Relaxed structures: P63/mmc AuSn(10-11) on P63/mmc Zn(0001)

3 cells of AuSn(10-11) on 15 of Zn(0001), with [1-10-1] along [7-5-20]; the film is strained by +1.5% and +1.1% in the plane and −1.4% along its normal. The learned potential PET-MAD placed the film on the substrate, for up to three pairs of terminations. DFT then relaxed up to 6 Å on each side of the interface, with the rest of the substrate held and the rest of the film rigid, and the same atoms of each slab alone.

The interface (24 Au, 24 Sn and 75 Zn atoms), relaxed in r2SCAN+rVV10:
123
Lattice="-2.6277 9.1028 0 -9.1972 -2.2757 0 0 0 35.84" pbc="T T F"
Zn -7.891 -1.517 6.943
Zn -9.205 0.759 6.943
Zn -6.577 0.759 6.943
Zn -3.95 0.759 6.943
Zn -1.322 0.759 6.943
Zn -10.519 3.034 6.943
Zn -7.891 3.034 6.943
Zn -5.263 3.034 6.943
Zn -2.636 3.034 6.943
Zn -9.205 5.31 6.943
Zn -6.577 5.31 6.943
Zn -3.95 5.31 6.943
Zn -7.891 7.586 6.943
Zn -5.263 7.586 6.943
Zn -2.636 7.586 6.943
Zn -9.202 -0.759 9.321
Zn -6.574 -0.759 9.321
Zn -3.947 -0.759 9.321
Zn -7.888 1.516 9.321
Zn -5.261 1.516 9.321
Zn -2.633 1.516 9.321
Zn -9.202 3.792 9.321
Zn -6.574 3.792 9.321
Zn -3.947 3.792 9.321
Zn -1.319 3.792 9.321
Zn -10.516 6.068 9.321
Zn -7.888 6.068 9.321
Zn -5.261 6.068 9.321
Zn -2.633 6.068 9.321
Zn -3.947 8.344 9.321
Zn -7.883 -1.517 11.617
Zn -9.197 0.759 11.617
Zn -6.569 0.759 11.617
Zn -3.942 0.759 11.617
Zn -1.314 0.759 11.617
Zn -10.511 3.034 11.617
Zn -7.883 3.034 11.617
Zn -5.255 3.034 11.617
Zn -2.628 3.034 11.617
Zn -9.197 5.31 11.617
Zn -6.569 5.31 11.617
Zn -3.942 5.31 11.617
Zn -7.883 7.586 11.617
Zn -5.255 7.586 11.617
Zn -2.628 7.586 11.617
Zn -9.183 -0.77 13.838
Zn -2.672 1.508 13.839
Zn -1.33 3.825 13.846
Zn -7.928 6.099 13.834
Zn -6.552 -0.759 13.923
Zn -7.889 1.526 13.85
Zn -5.25 1.507 13.888
Zn -9.222 3.797 13.924
Zn -6.579 3.777 13.851
Zn -3.948 3.794 13.904
Zn -10.508 6.049 13.922
Zn -5.256 6.087 13.86
Zn -2.622 6.065 13.872
Zn -3.96 8.333 13.854
Zn -3.959 -0.746 13.957
Zn -6.683 5.35 15.927
Zn -9.258 0.742 16.018
Zn -1.361 0.812 15.984
Zn -6.413 0.706 16.144
Zn -2.515 7.457 16.147
Zn -7.895 -1.526 16.227
Zn -7.87 3.039 16.184
Zn -5.219 3.006 16.232
Zn -2.63 3.02 16.163
Zn -3.84 5.276 16.183
Zn -5.243 7.537 16.298
Zn -9.178 5.303 16.478
Zn -7.871 7.549 16.59
Zn -3.858 0.755 16.775
Zn -10.452 2.947 16.818
Au -7.919 1.227 18.174
Au -5.577 4.926 18.166
Au -3.582 8.657 18.177
Sn -5.735 -0.088 19.229
Sn -10.562 5.166 19.243
Au -7.918 6.193 19.187
Sn -3.496 3.66 19.337
Au -3.059 0.895 19.433
Au -10.073 2.378 19.484
Sn -9.499 -0.484 19.736
Sn -7.318 3.422 19.763
Sn -5.233 7.136 19.805
Au -9.84 7.316 21.041
Au -5.061 2.01 21.106
Au -2.864 5.825 21.119
Sn -7.691 6.066 22.296
Sn -2.843 0.75 22.357
Sn -9.843 2.245 22.37
Au -9.331 -0.582 22.546
Au -7.15 3.248 22.548
Au -4.972 7.015 22.567
Sn -6.625 0.383 22.833
Sn -4.422 4.181 22.843
Sn -11.42 5.711 22.833
Au -4.361 -0.912 24.117
Au -2.172 2.881 24.117
Au -9.179 4.398 24.117
Sn -9.161 -0.665 25.486
Sn -6.971 3.128 25.486
Sn -4.781 6.921 25.486
Au -6.442 0.291 25.671
Au -4.252 4.084 25.671
Au -11.259 5.601 25.671
Sn -3.738 1.258 25.843
Sn -1.548 5.051 25.843
Sn -8.555 6.568 25.843
Au -1.549 0 27.24
Au -8.557 1.517 27.24
Au -6.367 5.31 27.24
Sn -6.355 0.245 28.541
Sn -4.165 4.038 28.541
Sn -11.172 5.555 28.541
Au -3.856 1.331 28.624
Au -1.667 5.124 28.624
Au -8.674 6.641 28.624
Sn -1.142 2.296 28.895
Sn -8.149 3.813 28.895
Sn -5.96 7.606 28.895

The strained slab of P63/mmc AuSn(10-11) alone (24 Au and 24 Sn atoms), relaxed in r2SCAN+rVV10:
48
Lattice="-2.6277 9.1028 0 -9.1972 -2.2757 0 0 0 24" pbc="T T F"
Au -7.783 1.04 6.88
Au -5.594 4.833 6.879
Au -3.404 8.626 6.879
Sn -5.567 -0.239 7.415
Sn -3.378 3.554 7.416
Sn -10.385 5.071 7.416
Au -3.055 0.839 7.835
Au -10.062 2.356 7.835
Au -7.872 6.149 7.835
Sn -9.65 -0.411 8.13
Sn -7.46 3.382 8.13
Sn -5.269 7.174 8.13
Au -7.287 -1.775 9.327
Au -5.097 2.018 9.327
Au -2.907 5.811 9.328
Sn -2.882 0.736 10.704
Sn -9.89 2.253 10.704
Sn -7.7 6.046 10.704
Au -9.349 -0.587 10.893
Au -7.159 3.205 10.893
Au -4.969 6.999 10.893
Sn -6.621 0.368 11.059
Sn -4.432 4.161 11.06
Sn -11.439 5.678 11.06
Au -4.404 -0.915 12.426
Au -2.214 2.877 12.426
Au -9.221 4.395 12.426
Sn -9.203 -0.668 13.795
Sn -7.013 3.125 13.795
Sn -4.824 6.918 13.795
Au -6.484 0.288 13.979
Au -4.294 4.081 13.979
Au -11.302 5.598 13.979
Sn -3.78 1.255 14.152
Sn -1.59 5.048 14.152
Sn -8.598 6.565 14.152
Au -1.592 -0.004 15.549
Au -8.599 1.514 15.549
Au -6.409 5.306 15.549
Sn -6.397 0.242 16.849
Sn -4.207 4.035 16.849
Sn -11.215 5.552 16.849
Au -3.899 1.328 16.933
Au -1.709 5.121 16.933
Au -8.716 6.638 16.933
Sn -1.184 2.293 17.203
Sn -8.192 3.81 17.203
Sn -6.002 7.603 17.203

The interface (24 Au, 24 Sn and 75 Zn atoms), relaxed in r2SCAN+rVV10:
123
Lattice="-2.6277 9.1028 0 -9.1972 -2.2757 0 0 0 35.84" pbc="T T F"
Zn -7.891 -1.517 6.905
Zn -9.205 0.759 6.905
Zn -6.577 0.759 6.905
Zn -3.95 0.759 6.905
Zn -1.322 0.759 6.905
Zn -10.519 3.034 6.905
Zn -7.891 3.034 6.905
Zn -5.263 3.034 6.905
Zn -2.636 3.034 6.905
Zn -9.205 5.31 6.905
Zn -6.577 5.31 6.905
Zn -3.95 5.31 6.905
Zn -7.891 7.586 6.905
Zn -5.263 7.586 6.905
Zn -2.636 7.586 6.905
Zn -9.202 -0.759 9.283
Zn -6.574 -0.759 9.283
Zn -3.947 -0.759 9.283
Zn -7.888 1.516 9.283
Zn -5.261 1.516 9.283
Zn -2.633 1.516 9.283
Zn -9.202 3.792 9.283
Zn -6.574 3.792 9.283
Zn -3.947 3.792 9.283
Zn -1.319 3.792 9.283
Zn -10.516 6.068 9.283
Zn -7.888 6.068 9.283
Zn -5.261 6.068 9.283
Zn -2.633 6.068 9.283
Zn -3.947 8.344 9.283
Zn -7.883 -1.517 11.579
Zn -9.197 0.759 11.579
Zn -6.569 0.759 11.579
Zn -3.942 0.759 11.579
Zn -1.314 0.759 11.579
Zn -10.511 3.034 11.579
Zn -7.883 3.034 11.579
Zn -5.255 3.034 11.579
Zn -2.628 3.034 11.579
Zn -9.197 5.31 11.579
Zn -6.569 5.31 11.579
Zn -3.942 5.31 11.579
Zn -7.883 7.586 11.579
Zn -5.255 7.586 11.579
Zn -2.628 7.586 11.579
Zn -9.217 -0.751 13.819
Zn -6.587 -0.748 13.787
Zn -3.956 -0.728 13.848
Zn -7.899 1.531 13.818
Zn -5.27 1.525 13.835
Zn -6.58 3.813 13.819
Zn -3.951 3.8 13.817
Zn -1.332 3.805 13.85
Zn -10.523 6.079 13.833
Zn -7.915 6.066 13.849
Zn -5.279 6.083 13.838
Zn -2.638 6.074 13.819
Zn -3.964 8.346 13.819
Zn -2.669 1.54 13.868
Zn -9.238 3.819 13.867
Zn -1.348 0.739 16.037
Zn -7.882 3.073 16.029
Zn -7.931 7.613 16.045
Zn -7.892 -1.516 16.116
Zn -9.195 0.76 16.113
Zn -6.572 0.767 16.122
Zn -5.228 3.029 16.122
Zn -3.948 5.316 16.079
Zn -5.274 7.614 16.145
Zn -2.607 7.568 16.117
Zn -10.526 3.03 16.236
Zn -2.628 3.057 16.226
Zn -6.598 5.316 16.152
Zn -3.961 0.762 16.346
Zn -9.206 5.33 16.35
Sn -0.263 0.811 18.644
Sn -7.359 2.183 18.65
Au -1.066 3.688 18.594
Sn -5.063 6.001 18.612
Au -3.021 -0.247 18.704
Au -7.84 5.102 18.709
Sn -3.547 2.451 18.939
Sn -10.431 4.178 18.936
Sn -5.614 -1.247 18.964
Au -7.826 0.021 20.292
Au -5.659 3.793 20.259
Au -3.439 7.633 20.254
Sn -3.033 -0.209 21.547
Sn -10.072 1.316 21.469
Sn -7.861 5.089 21.549
Au -5.747 -1.179 21.824
Au -3.568 2.633 21.826
Au -10.588 4.13 21.826
Sn -6.296 1.661 22.059
Sn -4.106 5.458 22.051
Sn -11.109 6.978 22.059
Au -1.528 1.442 23.352
Au -8.536 2.959 23.352
Au -6.346 6.752 23.352
Sn -5.947 -1.065 24.666
Sn -3.758 2.728 24.666
Sn -10.765 4.245 24.666
Au -8.667 -2.023 24.892
Au -6.477 1.77 24.892
Au -4.287 5.563 24.892
Sn -9.17 0.798 25.082
Sn -6.98 4.591 25.082
Sn -4.79 8.383 25.082
Au -4.37 0.554 26.38
Au -2.18 4.347 26.38
Au -9.187 5.864 26.38
Sn -8.908 -1.887 27.655
Sn -6.719 1.906 27.655
Sn -4.529 5.699 27.655
Au -9.352 0.902 27.983
Au -7.162 4.695 27.983
Au -4.972 8.488 27.983
Sn -2.716 2.129 28.239
Sn -9.723 3.647 28.239
Sn -7.533 7.439 28.239
Au -7.087 -0.412 29.001
Au -4.897 3.381 29.001
Au -2.707 7.174 29.001

The strained slab of P63/mmc AuSn(10-11) alone (24 Au and 24 Sn atoms), relaxed in r2SCAN+rVV10:
48
Lattice="-2.6277 9.1028 0 -9.1972 -2.2757 0 0 0 24" pbc="T T F"
Sn -0.549 0.864 6.713
Sn -7.557 2.382 6.713
Sn -5.366 6.175 6.713
Sn -5.747 -1.2 7.144
Au -3.257 -0.11 7.098
Sn -3.557 2.592 7.144
Au -1.068 3.683 7.098
Sn -10.565 4.109 7.143
Au -8.075 5.201 7.098
Au -7.94 0.08 8.364
Au -5.75 3.873 8.364
Au -3.56 7.665 8.366
Sn -3.092 -0.18 9.834
Sn -10.099 1.336 9.835
Sn -7.909 5.129 9.835
Au -5.856 -1.12 9.992
Au -3.666 2.673 9.992
Au -10.673 4.189 9.992
Sn -8.61 -2.06 10.149
Sn -6.42 1.733 10.148
Sn -4.231 5.525 10.149
Au -1.612 1.498 11.559
Au -8.619 3.015 11.559
Au -6.429 6.808 11.559
Sn -6.031 -1.009 12.873
Sn -3.841 2.784 12.873
Sn -10.848 4.301 12.873
Au -8.75 -1.967 13.099
Au -6.561 1.826 13.099
Au -4.371 5.619 13.099
Sn -9.253 0.854 13.288
Sn -7.063 4.647 13.288
Sn -4.873 8.44 13.288
Au -4.453 0.61 14.586
Au -2.263 4.403 14.586
Au -9.271 5.92 14.586
Sn -8.992 -1.831 15.861
Sn -6.802 1.962 15.861
Sn -4.612 5.755 15.861
Au -2.428 -0.559 16.189
Au -9.435 0.958 16.189
Au -7.245 4.751 16.189
Sn -2.799 2.185 16.446
Sn -9.806 3.703 16.446
Sn -7.617 7.495 16.446
Au -7.17 -0.356 17.207
Au -4.98 3.437 17.207
Au -2.79 7.23 17.207
